Relaxed structures: Hf2Zr2C3O

In Hf2Zr2C3O at 15 GPa, every Zr atom was replaced by Ti or Sn. Each began in the structure of Hf2Zr2C3O, and the atoms and the lattice relaxed at 15 GPa within its symmetry.

Hf2Zr2C3O (R-3m), at 15 GPa, relaxed in TM (VASP):
{"group": "R-3m", "cell": {"a": 3.222, "c": 31.353}, "sites": [["C", "3a", 0, 0, 0], ["C", "6c", 0, 0, 0.2494], ["Hf", "6c", 0, 0, 0.3741], ["O", "3b", 0, 0, 0.5], ["Zr", "6c", 0, 0, 0.1224]]}

Hf2Zr2C3O (R-3m), at 15 GPa, relaxed in r2SCAN+SOC (our DFT code):
{"group": "R-3m", "cell": {"a": 3.231, "c": 31.481}, "sites": [["C", "3a", 0, 0, 0], ["C", "6c", 0, 0, 0.2491], ["Hf", "6c", 0, 0, 0.374], ["O", "3b", 0, 0, 0.5], ["Zr", "6c", 0, 0, 0.1223]]}

Hf2Zr2C3O (R-3m), at 15 GPa, relaxed in vdW-DF-cx (SIESTA):
{"group": "R-3m", "cell": {"a": 3.223, "c": 31.345}, "sites": [["C", "3a", 0, 0, 0], ["C", "6c", 0, 0, 0.2491], ["Hf", "6c", 0, 0, 0.3742], ["O", "3b", 0, 0, 0.5], ["Zr", "6c", 0, 0, 0.1227]]}

Hf2Ti2C3O (R-3m), at 15 GPa, relaxed in r2SCAN (our DFT code):
{"group": "R-3m", "cell": {"a": 3.12, "c": 30.366}, "sites": [["C", "3a", 0, 0, 0], ["C", "6c", 0, 0, 0.2436], ["Hf", "6c", 0, 0, 0.3765], ["O", "3b", 0, 0, 0.5], ["Ti", "6c", 0, 0, 0.1246]]}

Hf2Ti2C3O (R-3m), at 15 GPa, relaxed in PBEsol (our DFT code):
{"group": "R-3m", "cell": {"a": 3.101, "c": 30.096}, "sites": [["C", "3a", 0, 0, 0], ["C", "6c", 0, 0, 0.2435], ["Hf", "6c", 0, 0, 0.3768], ["O", "3b", 0, 0, 0.5], ["Ti", "6c", 0, 0, 0.1252]]}

Hf2Sn2C3O (R-3m), at 15 GPa, relaxed in r2SCAN (our DFT code):
{"group": "R-3m", "cell": {"a": 3.262, "c": 32.018}, "sites": [["C", "3a", 0, 0, 0], ["C", "6c", 0, 0, 0.249], ["Hf", "6c", 0, 0, 0.3725], ["O", "3b", 0, 0, 0.5], ["Sn", "6c", 0, 0, 0.1201]]}

Hf2Sn2C3O (R-3m), at 15 GPa, relaxed in PBEsol (our DFT code):
{"group": "R-3m", "cell": {"a": 3.247, "c": 31.87}, "sites": [["C", "3a", 0, 0, 0], ["C", "6c", 0, 0, 0.2496], ["Hf", "6c", 0, 0, 0.3726], ["O", "3b", 0, 0, 0.5], ["Sn", "6c", 0, 0, 0.12]]}

Hf2Sn2C3O (R-3m), at 15 GPa, relaxed in TM (VASP):
{"group": "R-3m", "cell": {"a": 3.249, "c": 31.864}, "sites": [["C", "3a", 0, 0, 0], ["C", "6c", 0, 0, 0.2495], ["Hf", "6c", 0, 0, 0.3726], ["O", "3b", 0, 0, 0.5], ["Sn", "6c", 0, 0, 0.12]]}

Hf2Sn2C3O (R-3m), at 15 GPa, relaxed in r2SCAN+SOC (our DFT code):
{"group": "R-3m", "cell": {"a": 3.261, "c": 32.006}, "sites": [["C", "3a", 0, 0, 0], ["C", "6c", 0, 0, 0.249], ["Hf", "6c", 0, 0, 0.3725], ["O", "3b", 0, 0, 0.5], ["Sn", "6c", 0, 0, 0.1201]]}

Hf2Sn2C3O (R-3m), at 15 GPa, relaxed in HSE06 (our DFT code):
{"group": "R-3m", "cell": {"a": 3.256, "c": 31.905}, "sites": [["C", "3a", 0, 0, 0], ["C", "6c", 0, 0, 0.2484], ["Hf", "6c", 0, 0, 0.3727], ["O", "3b", 0, 0, 0.5], ["Sn", "6c", 0, 0, 0.1202]]}

Hf2Sn2C3O (R-3m), at 15 GPa, relaxed in vdW-DF-cx (SIESTA):
{"group": "R-3m", "cell": {"a": 3.266, "c": 32.146}, "sites": [["C", "3a", 0, 0, 0], ["C", "6c", 0, 0, 0.2508], ["Hf", "6c", 0, 0, 0.3725], ["O", "3b", 0, 0, 0.5], ["Sn", "6c", 0, 0, 0.1201]]}
